Relaxed structures: Fm-3m RbF(100) on Ia-3 Sc2O3(110)

9 cells of RbF(100) on 2 of Sc2O3(110), with [01-3] along [1-1-1]; the film is strained by +1.7% and −4.1% in the plane and +0.9% along its normal. The learned potential PET-MAD placed the film on the substrate, for up to three pairs of terminations. DFT then relaxed up to 6 Å on each side of the interface, with the rest of the substrate held and the rest of the film rigid, and the same atoms of each slab alone.

The interface (63 F, 144 O, 63 Rb and 96 Sc atoms), relaxed in r2SCAN+rVV10:
366
Lattice="8.5228 0 0 2.8409 16.0708 0 0 0 53.76" pbc="T T F"
O 5.066 3.939 7.445
O 2.225 11.974 7.445
O 7.678 1.97 7.526
O 4.837 10.005 7.526
O 3.161 1.71 7.678
Sc 1.153 2.233 7.699
O 2.603 6.439 7.66
O 8.843 9.745 7.678
Sc 6.835 10.268 7.699
O 8.285 14.475 7.66
Sc 7.046 3.997 7.868
Sc 9.928 8.003 7.881
Sc 4.205 12.033 7.868
Sc 7.087 16.039 7.881
O 9.224 4.106 8.007
Sc 4.493 5.791 8.034
O 6.591 6.009 8.028
O 6.383 12.142 8.007
Sc 10.175 13.826 8.034
O 3.75 14.044 8.028
Sc 4.391 2.844 9.038
Sc 10.073 10.88 9.038
O 5.226 0.878 9.332
Sc 1.641 5.304 9.348
O 8.939 7.025 9.274
O 2.385 8.913 9.332
Sc 7.323 13.339 9.348
O 6.098 15.06 9.274
O 0.933 1.186 9.354
Sc 7.297 1.265 9.431
O 6.615 9.222 9.354
Sc 4.456 9.301 9.431
O 6.461 3.25 9.635
O 3.645 4.728 9.577
O 4.749 7.262 9.591
O 3.62 11.286 9.635
O 9.327 12.763 9.577
O 10.431 15.297 9.591
Sc 6.863 7.117 9.681
Sc 4.022 15.153 9.681
O 0.826 4.019 10.838
O 6.508 12.054 10.838
O 3.503 2.229 10.912
O 9.185 10.264 10.912
Sc 4.036 0.143 10.975
Sc 9.718 8.178 10.975
O 6.346 5.679 11.122
O 3.506 13.715 11.122
Sc 1.421 2.01 11.212
Sc 4.25 6.023 11.196
O 2.167 6.352 11.236
Sc 7.103 10.045 11.212
Sc 9.932 14.059 11.196
O 7.848 14.387 11.236
O 7.85 1.783 11.437
Sc 7.31 3.865 11.435
O 5.009 9.818 11.437
Sc 4.469 11.9 11.435
O 7.72 8.019 11.507
O 4.879 16.054 11.507
O 4.864 0.724 12.749
Sc 1.623 4.879 12.659
O 4.864 7.308 12.744
O 2.023 8.759 12.749
Sc 7.305 12.914 12.659
O 10.545 15.344 12.744
O 3.78 4.787 12.817
O 9.461 12.823 12.817
Sc 4.059 2.727 12.907
Sc 6.9 6.744 12.907
Sc 9.741 10.762 12.907
Sc 4.059 14.78 12.907
O 6.095 3.15 12.997
O 3.254 11.186 12.997
O 1.902 2.818 13.066
O 8.11 5.013 13.071
O 7.584 10.853 13.066
O 5.269 13.048 13.071
Sc 6.9 1.148 13.156
Sc 4.059 9.183 13.156
O 7.851 7.935 14.325
O 5.011 15.97 14.325
O 1.902 5.987 14.399
Sc 4.059 6.17 14.399
O 7.584 14.022 14.399
Sc 9.741 14.205 14.399
Sc 4.261 0 14.647
O 8.11 2.155 14.573
Sc 7.102 4.018 14.647
Sc 1.42 8.035 14.647
O 5.269 10.191 14.573
Sc 4.261 12.053 14.647
O 6.095 5.88 14.721
O 3.254 13.916 14.721
Sc 1.623 1.865 14.895
O 3.78 2.048 14.895
Sc 7.305 9.901 14.895
O 9.461 10.084 14.895
O 6.353 0.101 14.969
O 3.512 8.136 14.969
Sc 7.305 6.888 16.138
Sc 4.464 14.923 16.138
O 6.095 3.023 16.223
O 3.78 5.217 16.228
O 3.254 11.058 16.223
O 9.462 13.253 16.228
O 8.11 4.885 16.297
O 5.269 12.921 16.297
Sc 7.305 1.291 16.387
Sc 1.623 5.309 16.387
Sc 4.464 9.327 16.387
Sc 7.305 13.344 16.387
O 1.902 3.248 16.477
O 9.341 7.311 16.545
O 7.584 11.284 16.477
O 6.5 15.347 16.545
O 0.818 0.727 16.55
Sc 4.059 3.157 16.635
O 6.5 8.762 16.55
Sc 9.741 11.192 16.635
O 3.659 8.032 17.804
O 9.341 16.068 17.804
Sc 6.9 4.161 17.878
O 6.353 6.255 17.878
Sc 4.059 12.197 17.878
O 3.512 14.29 17.878
O 3.512 1.679 18.053
Sc 1.421 2.009 18.126
Sc 4.261 6.027 18.126
O 9.194 9.715 18.053
Sc 7.102 10.044 18.126
Sc 9.943 14.062 18.126
O 7.852 2.338 18.2
O 5.011 10.374 18.2
O 4.864 4.021 18.448
O 2.17 5.798 18.375
Sc 1.623 7.892 18.375
O 10.545 12.056 18.448
O 7.851 13.833 18.375
Sc 7.305 15.928 18.375
Sc 7.305 0.861 19.618
Sc 4.464 8.896 19.618
O 2.023 3.291 19.703
O 7.705 4.742 19.708
O 7.705 11.326 19.703
O 4.864 12.777 19.708
O 0.939 0.77 19.776
O 6.62 8.805 19.776
Sc 4.059 2.727 19.866
Sc 6.9 6.744 19.866
Sc 9.741 10.762 19.866
Sc 4.059 14.78 19.866
O 5.269 0.995 20.03
O 4.743 6.836 20.024
O 8.935 7.168 19.956
O 2.428 9.03 20.03
O 10.425 14.871 20.024
O 6.095 15.203 19.956
Sc 1.218 5.165 20.114
Sc 6.9 13.201 20.114
O 5.011 3.917 21.284
O 2.17 11.952 21.284
O 7.584 1.969 21.358
Sc 1.218 2.152 21.358
O 4.743 10.005 21.358
Sc 6.9 10.188 21.358
O 2.428 6.173 21.532
O 8.11 14.208 21.532
Sc 4.261 0 21.606
Sc 7.102 4.018 21.606
Sc 1.421 8.035 21.606
Sc 4.261 12.053 21.606
O 3.254 1.862 21.68
O 8.935 9.898 21.68
O 9.194 4.119 21.928
Sc 4.464 5.883 21.854
O 6.62 6.066 21.854
O 6.353 12.154 21.928
Sc 10.146 13.919 21.854
O 3.78 14.101 21.854
O 0.965 1.152 23.145
Sc 4.492 2.875 23.08
Sc 10.13 10.922 23.111
O 5.304 0.86 23.22
O 8.902 7.035 23.177
O 6.595 9.205 23.164
O 6.113 15.076 23.166
Sc 7.337 1.266 23.308
Sc 1.639 5.305 23.336
O 2.402 8.897 23.276
Sc 4.427 9.325 23.318
Sc 7.332 13.359 23.296
O 4.719 7.271 23.405
O 6.529 3.292 23.486
O 3.655 4.745 23.488
Sc 6.85 7.17 23.539
O 3.644 11.335 23.517
O 9.352 12.784 23.518
O 10.444 15.281 23.469
Sc 4.061 15.193 23.567
O 0.888 3.975 24.744
O 6.446 12.018 24.673
Sc 4.135 0.146 24.82
O 3.576 2.209 24.794
Sc 9.678 8.141 24.814
O 9.1 10.228 24.8
O 6.298 5.688 24.954
O 3.534 13.729 25.048
Sc 1.501 2.005 25.057
Sc 4.192 6.025 25.124
O 2.147 6.356 25.149
Sc 7.014 10.014 25.059
O 7.875 14.385 25.117
Sc 9.964 14.043 25.245
O 7.925 1.762 25.259
Sc 7.342 3.892 25.309
O 4.936 9.776 25.315
Sc 4.38 11.879 25.421
O 4.945 16.066 25.381
O 7.641 8.028 25.466
Sc 7.266 12.798 26.314
Sc 1.647 4.737 26.549
O 4.988 0.736 26.626
O 3.739 4.713 26.584
Sc 6.826 6.679 26.631
O 9.32 12.694 26.637
O 4.866 7.329 26.703
O 1.843 8.696 26.669
Sc 4.211 14.833 26.706
Sc 4.146 2.755 26.751
O 6.194 3.116 26.759
O 8.19 5.219 26.824
Sc 9.535 10.697 26.778
O 3.143 11.044 26.82
O 10.736 15.353 26.802
Sc 6.914 1.13 26.85
O 1.968 2.738 26.895
Sc 3.747 9.074 26.863
O 7.414 10.801 26.907
O 5.405 13.191 26.991
F 4.941 15.816 28.386
F 1.641 4.995 28.817
F 6.87 6.846 28.804
F 7.375 1.435 28.864
F 4.273 2.807 28.946
F 9.162 10.307 28.946
Rb 4.187 5.845 28.989
Rb 9.551 7.618 29.011
F 3.766 8.918 28.964
Rb 6.41 9.414 29.003
Rb 7.227 4.091 29.08
Rb 4.748 0.062 29.24
Rb 2.642 12.037 29.29
Rb 1.666 2.244 29.385
Rb 6.93 12.611 29.467
F 9.061 13.941 29.801
Rb 2.765 15.27 29.762
F 4.681 13.52 30.367
Rb 4.719 3.119 31.948
Rb 3.118 8.588 31.895
F 5.7 9.392 31.945
F 7.306 4.17 32.043
F 3.951 5.881 31.996
F 9.093 7.612 32.019
F 5.55 0.5 32.143
Rb 1.41 4.987 32.062
Rb 6.505 6.767 32.081
Rb 8.233 10.256 32.13
F 2.163 2.279 32.163
F 2.138 11.176 32.214
Rb 5.91 15.398 32.181
Rb 8.047 1.566 32.309
F 7.123 12.765 32.299
Rb 9.544 13.838 32.344
Rb 4.631 11.919 32.355
F 3.301 15.207 32.448
Rb 5.789 0.472 34.997
F 8.314 1.365 34.997
Rb 2.317 2.258 34.997
F 4.842 3.15 34.997
Rb 7.367 4.043 34.997
F 1.37 4.936 34.997
Rb 3.895 5.829 34.997
F 6.42 6.722 34.997
Rb 8.946 7.615 34.997
F 2.948 8.507 34.997
Rb 5.473 9.4 34.997
F 7.999 10.293 34.997
Rb 2.001 11.186 34.997
F 4.526 12.079 34.997
Rb 7.052 12.972 34.997
F 9.577 13.864 34.997
Rb 3.58 14.757 34.997
F 6.105 15.65 34.997
F 5.789 0.472 37.815
Rb 8.314 1.365 37.815
F 2.317 2.258 37.815
Rb 4.842 3.15 37.815
F 7.367 4.043 37.815
Rb 1.37 4.936 37.815
F 3.895 5.829 37.815
Rb 6.42 6.722 37.815
F 8.946 7.615 37.815
Rb 2.948 8.507 37.815
F 5.473 9.4 37.815
Rb 7.999 10.293 37.815
F 2.001 11.186 37.815
Rb 4.526 12.079 37.815
F 7.052 12.972 37.815
Rb 9.577 13.864 37.815
F 3.58 14.757 37.815
Rb 6.105 15.65 37.815
Rb 5.789 0.472 40.633
F 8.314 1.365 40.633
Rb 2.317 2.258 40.633
F 4.842 3.15 40.633
Rb 7.367 4.043 40.633
F 1.37 4.936 40.633
Rb 3.895 5.829 40.633
F 6.42 6.722 40.633
Rb 8.946 7.615 40.633
F 2.948 8.507 40.633
Rb 5.473 9.4 40.633
F 7.999 10.293 40.633
Rb 2.001 11.186 40.633
F 4.526 12.079 40.633
Rb 7.052 12.972 40.633
F 9.577 13.864 40.633
Rb 3.58 14.757 40.633
F 6.105 15.65 40.633
Rb 8.321 1.373 43.446
Rb 4.849 3.158 43.446
Rb 1.377 4.944 43.446
Rb 6.427 6.729 43.446
Rb 2.955 8.515 43.446
Rb 8.006 10.301 43.446
Rb 4.533 12.086 43.446
Rb 9.584 13.872 43.446
Rb 6.112 15.658 43.446
F 5.795 0.478 43.479
F 2.323 2.264 43.479
F 7.373 4.049 43.479
F 3.901 5.835 43.479
F 8.952 7.62 43.479
F 5.479 9.406 43.479
F 2.007 11.192 43.479
F 7.058 12.977 43.479
F 3.585 14.763 43.479
F 8.313 1.363 46.215
F 4.841 3.149 46.215
F 1.369 4.935 46.215
F 6.419 6.72 46.215
F 2.947 8.506 46.215
F 7.997 10.292 46.215
F 4.525 12.077 46.215
F 9.576 13.863 46.215
F 6.104 15.649 46.215
Rb 5.787 0.473 46.275
Rb 2.315 2.259 46.275
Rb 7.366 4.044 46.275
Rb 3.894 5.83 46.275
Rb 8.944 7.615 46.275
Rb 5.472 9.401 46.275
Rb 2 11.187 46.275
Rb 7.05 12.972 46.275
Rb 3.578 14.758 46.275

The strained slab of Fm-3m RbF(100) alone (63 F and 63 Rb atoms), relaxed in r2SCAN+rVV10:
126
Lattice="8.5228 0 0 2.8409 16.0708 0 0 0 30.24" pbc="T T F"
Rb 5.798 0.48 6.659
F 8.324 1.372 6.72
Rb 2.326 2.266 6.659
F 4.851 3.158 6.72
Rb 7.377 4.052 6.659
F 1.379 4.944 6.72
Rb 3.905 5.837 6.659
F 6.43 6.729 6.72
Rb 8.955 7.623 6.659
F 2.957 8.515 6.72
Rb 5.483 9.409 6.659
F 8.008 10.301 6.72
Rb 2.01 11.194 6.659
F 4.536 12.086 6.72
Rb 7.061 12.98 6.659
F 9.586 13.872 6.72
Rb 3.589 14.766 6.659
F 6.114 15.658 6.72
F 5.799 0.481 9.46
Rb 8.325 1.373 9.491
F 2.326 2.266 9.46
Rb 4.852 3.159 9.491
F 7.377 4.052 9.46
Rb 1.38 4.944 9.491
F 3.905 5.838 9.46
Rb 6.431 6.73 9.491
F 8.955 7.623 9.46
Rb 2.958 8.516 9.491
F 5.483 9.409 9.46
Rb 8.009 10.301 9.491
F 2.011 11.195 9.46
Rb 4.537 12.087 9.491
F 7.061 12.98 9.46
Rb 9.587 13.873 9.491
F 3.589 14.766 9.46
Rb 6.115 15.658 9.491
Rb 5.8 0.479 12.303
F 8.325 1.372 12.303
Rb 2.328 2.265 12.303
F 4.853 3.158 12.303
Rb 7.378 4.051 12.303
F 1.381 4.944 12.303
Rb 3.906 5.836 12.303
F 6.431 6.729 12.303
Rb 8.957 7.622 12.303
F 2.959 8.515 12.303
Rb 5.484 9.408 12.303
F 8.01 10.3 12.303
Rb 2.012 11.193 12.303
F 4.537 12.086 12.303
Rb 7.063 12.979 12.303
F 9.588 13.872 12.303
Rb 3.591 14.765 12.303
F 6.116 15.658 12.303
F 5.8 0.479 15.121
Rb 8.325 1.372 15.121
F 2.328 2.265 15.121
Rb 4.853 3.158 15.121
F 7.378 4.051 15.121
Rb 1.381 4.944 15.121
F 3.906 5.836 15.121
Rb 6.431 6.729 15.121
F 8.957 7.622 15.121
Rb 2.959 8.515 15.121
F 5.484 9.408 15.121
Rb 8.01 10.3 15.121
F 2.012 11.193 15.121
Rb 4.537 12.086 15.121
F 7.063 12.979 15.121
Rb 9.588 13.872 15.121
F 3.591 14.765 15.121
Rb 6.116 15.658 15.121
Rb 5.8 0.479 17.939
F 8.325 1.372 17.939
Rb 2.328 2.265 17.939
F 4.853 3.158 17.939
Rb 7.378 4.051 17.939
F 1.381 4.944 17.939
Rb 3.906 5.836 17.939
F 6.431 6.729 17.939
Rb 8.957 7.622 17.939
F 2.959 8.515 17.939
Rb 5.484 9.408 17.939
F 8.01 10.3 17.939
Rb 2.012 11.193 17.939
F 4.537 12.086 17.939
Rb 7.063 12.979 17.939
F 9.588 13.872 17.939
Rb 3.591 14.765 17.939
F 6.116 15.658 17.939
F 5.806 0.485 20.785
Rb 8.332 1.38 20.752
F 2.334 2.271 20.785
Rb 4.86 3.166 20.752
F 7.384 4.057 20.785
Rb 1.388 4.951 20.752
F 3.912 5.842 20.785
Rb 6.438 6.737 20.752
F 8.963 7.628 20.785
Rb 2.966 8.523 20.752
F 5.49 9.414 20.785
Rb 8.017 10.308 20.752
F 2.018 11.199 20.785
Rb 4.544 12.094 20.752
F 7.069 12.985 20.785
Rb 9.595 13.88 20.752
F 3.596 14.771 20.785
Rb 6.123 15.665 20.752
F 8.324 1.371 23.521
F 4.852 3.157 23.521
F 1.38 4.942 23.521
F 6.43 6.728 23.521
F 2.958 8.514 23.521
F 8.009 10.299 23.521
F 4.536 12.085 23.521
F 9.587 13.87 23.521
F 6.115 15.656 23.521
Rb 5.799 0.48 23.581
Rb 2.326 2.266 23.581
Rb 7.377 4.052 23.581
Rb 3.905 5.837 23.581
Rb 8.955 7.623 23.581
Rb 5.483 9.409 23.581
Rb 2.011 11.194 23.581
Rb 7.061 12.98 23.581
Rb 3.589 14.765 23.581

The interface (63 F, 144 O, 63 Rb and 96 Sc atoms), relaxed in r2SCAN+rVV10:
366
Lattice="8.5228 0 0 2.8409 16.0708 0 0 0 53.76" pbc="T T F"
O 5.252 0.991 7.549
O 0.885 1.275 7.464
O 8.838 6.831 7.458
O 2.411 9.026 7.549
O 6.566 9.31 7.464
O 5.997 14.866 7.458
Sc 4.626 2.942 7.58
O 3.568 4.7 7.621
Sc 10.308 10.978 7.58
O 9.25 12.736 7.621
Sc 1.642 5.369 7.742
Sc 7.324 13.404 7.742
Sc 7.327 1.28 7.765
O 6.525 3.292 7.777
O 4.826 7.355 7.821
Sc 4.486 9.315 7.765
O 3.684 11.327 7.777
O 10.508 15.391 7.821
Sc 6.908 7.319 7.909
Sc 4.067 15.355 7.909
O 0.819 4.048 8.944
O 6.501 12.084 8.944
Sc 4.08 0.155 8.963
Sc 9.762 8.191 8.963
O 3.53 2.274 9.103
O 9.212 10.309 9.103
Sc 4.32 6.022 9.203
Sc 10.002 14.057 9.203
Sc 1.431 2.044 9.267
O 6.374 5.714 9.253
Sc 7.113 10.079 9.267
O 3.533 13.749 9.253
O 2.201 6.366 9.37
O 7.883 14.401 9.37
O 2.016 0.049 9.623
O 7.886 1.825 9.632
Sc 7.308 3.912 9.564
O 7.698 8.085 9.623
O 5.045 9.86 9.632
Sc 4.467 11.947 9.564
Sc 1.647 4.875 10.835
Sc 7.329 12.911 10.835
O 4.854 0.717 10.864
O 4.861 7.302 10.881
O 2.013 8.752 10.864
O 10.543 15.338 10.881
O 3.778 4.79 10.951
O 9.46 12.826 10.951
Sc 4.061 2.735 11.078
O 6.09 3.157 11.135
Sc 6.884 6.75 11.052
Sc 9.743 10.771 11.078
O 3.248 11.193 11.135
Sc 4.043 14.786 11.052
O 1.901 2.85 11.21
O 8.123 5.02 11.21
O 7.583 10.886 11.21
O 5.282 13.055 11.21
Sc 6.887 1.134 11.302
Sc 4.046 9.169 11.302
O 7.851 7.935 12.447
O 5.011 15.97 12.447
O 1.902 5.987 12.52
Sc 4.059 6.17 12.521
O 7.584 14.022 12.52
Sc 9.741 14.205 12.521
O 8.11 2.155 12.695
O 5.269 10.191 12.695
Sc 4.261 0 12.769
Sc 7.102 4.018 12.769
O 6.095 5.88 12.842
Sc 1.42 8.035 12.769
Sc 4.261 12.053 12.769
O 3.254 13.916 12.842
Sc 1.623 1.865 13.017
O 3.78 2.048 13.017
Sc 7.305 9.901 13.017
O 9.461 10.084 13.017
O 6.353 0.101 13.091
O 3.512 8.136 13.091
O 6.095 3.023 14.345
Sc 7.305 6.888 14.26
O 3.254 11.058 14.345
Sc 4.464 14.923 14.26
O 8.11 4.885 14.419
O 3.78 5.217 14.35
O 5.269 12.921 14.419
O 9.462 13.253 14.35
Sc 7.305 1.291 14.508
Sc 1.623 5.309 14.508
Sc 4.464 9.327 14.508
Sc 7.305 13.344 14.508
O 1.902 3.248 14.598
O 7.584 11.284 14.598
O 0.818 0.727 14.672
O 9.341 7.311 14.667
O 6.5 8.762 14.672
O 6.5 15.347 14.667
Sc 4.059 3.157 14.757
Sc 9.741 11.192 14.757
O 3.659 8.032 15.926
O 9.341 16.068 15.926
Sc 6.9 4.161 16
O 6.353 6.255 16
Sc 4.059 12.197 16
O 3.512 14.29 16
O 3.512 1.679 16.174
Sc 1.421 2.009 16.248
Sc 4.261 6.027 16.248
O 9.194 9.715 16.174
Sc 7.102 10.044 16.248
Sc 9.943 14.062 16.248
O 7.852 2.338 16.322
O 5.011 10.374 16.322
O 2.17 5.798 16.497
Sc 1.623 7.892 16.496
O 7.851 13.833 16.497
Sc 7.305 15.928 16.496
O 4.864 4.021 16.57
O 10.545 12.056 16.57
Sc 7.305 0.861 17.74
Sc 4.464 8.896 17.74
O 2.023 3.291 17.824
O 7.705 4.742 17.829
O 7.705 11.326 17.824
O 4.864 12.777 17.829
O 0.939 0.77 17.898
O 6.62 8.805 17.898
Sc 4.059 2.727 17.988
Sc 6.9 6.744 17.988
Sc 9.741 10.762 17.988
Sc 4.059 14.78 17.988
O 4.743 6.836 18.146
O 8.935 7.168 18.078
O 10.425 14.871 18.146
O 6.095 15.203 18.078
O 5.269 0.995 18.152
Sc 1.218 5.165 18.236
O 2.428 9.03 18.152
Sc 6.9 13.201 18.236
O 5.011 3.917 19.406
O 2.17 11.952 19.406
O 7.584 1.969 19.479
Sc 1.218 2.152 19.479
O 4.743 10.005 19.479
Sc 6.9 10.188 19.479
Sc 4.261 0 19.728
Sc 7.102 4.018 19.728
O 2.428 6.173 19.654
Sc 1.421 8.035 19.728
Sc 4.261 12.053 19.728
O 8.11 14.208 19.654
O 3.254 1.862 19.801
O 8.935 9.898 19.801
O 9.194 4.119 20.05
Sc 4.464 5.883 19.976
O 6.62 6.066 19.976
O 6.353 12.154 20.05
Sc 10.146 13.919 19.976
O 3.78 14.101 19.976
Sc 4.464 2.87 21.219
Sc 10.146 10.905 21.219
O 0.939 1.2 21.309
O 8.935 7.04 21.304
O 6.62 9.235 21.309
O 6.095 15.076 21.304
O 5.269 0.867 21.377
O 2.428 8.903 21.377
Sc 7.305 1.291 21.467
Sc 1.623 5.309 21.467
Sc 4.464 9.327 21.467
Sc 7.305 13.344 21.467
O 6.5 3.294 21.626
O 3.659 4.745 21.631
O 4.743 7.266 21.557
O 3.659 11.329 21.626
O 9.341 12.78 21.631
O 10.425 15.301 21.557
Sc 6.9 7.174 21.716
Sc 4.059 15.21 21.716
O 3.47 2.229 22.917
O 0.765 4.046 22.879
Sc 9.738 8.18 22.911
O 9.202 10.269 22.924
O 6.519 12.059 22.877
Sc 4.036 0.15 22.954
O 3.521 13.729 23.139
Sc 1.387 2.003 23.172
O 6.35 5.709 23.152
Sc 4.259 6.019 23.173
Sc 7.121 10.047 23.191
Sc 9.961 14.077 23.2
O 2.15 6.359 23.265
O 7.874 14.413 23.26
O 7.83 1.784 23.44
Sc 7.29 3.878 23.422
Sc 4.514 11.916 23.41
O 1.994 0.003 23.541
O 5.045 9.825 23.453
O 7.709 8.027 23.558
O 2.149 8.799 24.644
Sc 1.581 4.893 24.701
Sc 7.395 12.977 24.708
O 4.797 0.734 24.777
O 3.712 4.78 24.775
O 4.86 7.318 24.775
O 9.501 12.857 24.829
O 10.557 15.361 24.817
Sc 3.975 2.71 24.928
Sc 9.837 10.826 24.877
O 1.843 2.826 25.039
O 6.02 3.122 24.975
O 7.682 10.901 25.045
Sc 4.032 14.764 25.007
Sc 6.886 6.746 25.061
O 3.372 11.185 25.064
O 5.342 13.093 25.083
Sc 6.88 1.143 25.234
O 8.03 4.984 25.19
Sc 4.187 9.225 25.3
Sc 3.968 6.244 26.259
Sc 1.479 8.056 26.341
O 1.873 6.028 26.376
O 7.873 7.978 26.39
O 7.63 14.043 26.442
O 4.908 15.966 26.427
Sc 6.885 3.945 26.529
Sc 4.455 12.094 26.531
Sc 9.731 14.31 26.461
O 8.087 2.259 26.592
O 5.452 10.232 26.586
O 3.155 13.621 26.64
Sc 4.253 0.011 26.676
Sc 1.587 1.774 26.749
O 5.829 5.67 26.725
Sc 7.515 9.898 26.76
O 9.581 10.058 26.759
O 6.267 0.133 26.896
O 3.637 2.082 26.853
O 3.449 8.102 26.992
F 6.427 3.58 28.595
F 4.782 12.236 28.606
F 7.671 10.588 28.708
F 9.857 14.167 28.671
F 1.307 1.833 28.849
Rb 10.496 11.55 28.82
F 6.864 15.944 28.826
Rb 8.969 4.597 28.937
Rb 4.16 14.925 28.915
Rb 7.09 1.001 29.139
Rb 7.341 13.264 29.123
Rb 5.338 9.325 29.167
Rb 3.854 2.62 29.423
Rb 5.394 5.914 29.446
Rb 1.657 7.674 29.473
F 2.879 5.185 29.625
F 7.726 6.93 29.71
F 2.995 9.7 30.24
F 4.444 14.945 31.869
F 6.708 0.75 32.05
Rb 8.973 10.384 31.964
Rb 5.288 12.144 32.008
F 7.85 13.138 31.974
Rb 7.008 15.785 32.007
Rb 0.805 1.555 32.078
F 8.375 4.133 32.069
Rb 10.376 14.126 32.112
F 3.358 2.371 32.209
Rb 2.356 5.082 32.248
F 4.912 5.965 32.237
F 6.378 9.604 32.169
Rb 5.864 3.373 32.279
Rb 7.414 6.966 32.282
F 1.428 7.7 32.274
Rb 3.905 8.633 32.382
F 2.729 11.681 32.406
Rb 6.717 0.638 34.998
F 0.719 1.531 34.998
Rb 3.245 2.424 34.998
F 5.77 3.317 34.998
Rb 8.295 4.21 34.998
F 2.298 5.103 34.998
Rb 4.823 5.995 34.998
F 7.348 6.888 34.998
Rb 9.873 7.781 34.998
F 3.876 8.674 34.998
Rb 6.401 9.567 34.998
F 8.927 10.459 34.998
Rb 2.929 11.352 34.998
F 5.454 12.245 34.998
Rb 7.979 13.138 34.998
F 10.505 14.031 34.998
Rb 4.507 14.924 34.998
F 7.032 15.816 34.998
F 6.717 0.638 37.816
Rb 0.719 1.531 37.816
F 3.245 2.424 37.816
Rb 5.77 3.317 37.816
F 8.295 4.21 37.816
Rb 2.298 5.103 37.816
F 4.823 5.995 37.816
Rb 7.348 6.888 37.816
F 9.873 7.781 37.816
Rb 3.876 8.674 37.816
F 6.401 9.567 37.816
Rb 8.927 10.459 37.816
F 2.929 11.352 37.816
Rb 5.454 12.245 37.816
F 7.979 13.138 37.816
Rb 10.505 14.031 37.816
F 4.507 14.924 37.816
Rb 7.032 15.816 37.816
Rb 6.717 0.638 40.634
F 0.719 1.531 40.634
Rb 3.245 2.424 40.634
F 5.77 3.317 40.634
Rb 8.295 4.21 40.634
F 2.298 5.103 40.634
Rb 4.823 5.995 40.634
F 7.348 6.888 40.634
Rb 9.873 7.781 40.634
F 3.876 8.674 40.634
Rb 6.401 9.567 40.634
F 8.927 10.459 40.634
Rb 2.929 11.352 40.634
F 5.454 12.245 40.634
Rb 7.979 13.138 40.634
F 10.505 14.031 40.634
Rb 4.507 14.924 40.634
F 7.032 15.816 40.634
Rb 0.726 1.539 43.447
Rb 5.777 3.325 43.447
Rb 2.304 5.11 43.447
Rb 7.355 6.896 43.447
Rb 3.883 8.681 43.447
Rb 8.933 10.467 43.447
Rb 5.461 12.253 43.447
Rb 10.512 14.039 43.447
Rb 7.039 15.824 43.447
F 6.723 0.644 43.481
F 3.251 2.43 43.481
F 8.301 4.215 43.481
F 4.829 6.001 43.481
F 9.879 7.787 43.481
F 6.407 9.572 43.481
F 2.935 11.358 43.481
F 7.985 13.144 43.481
F 4.513 14.929 43.481
F 0.718 1.53 46.216
F 5.769 3.316 46.216
F 2.296 5.101 46.216
F 7.347 6.887 46.216
F 3.875 8.672 46.216
F 8.925 10.458 46.216
F 5.453 12.244 46.216
F 10.504 14.029 46.216
F 7.031 15.815 46.216
Rb 6.715 0.639 46.277
Rb 3.243 2.425 46.277
Rb 8.294 4.211 46.277
Rb 4.821 5.996 46.277
Rb 9.872 7.782 46.277
Rb 6.4 9.567 46.277
Rb 2.927 11.353 46.277
Rb 7.978 13.139 46.277
Rb 4.506 14.924 46.277
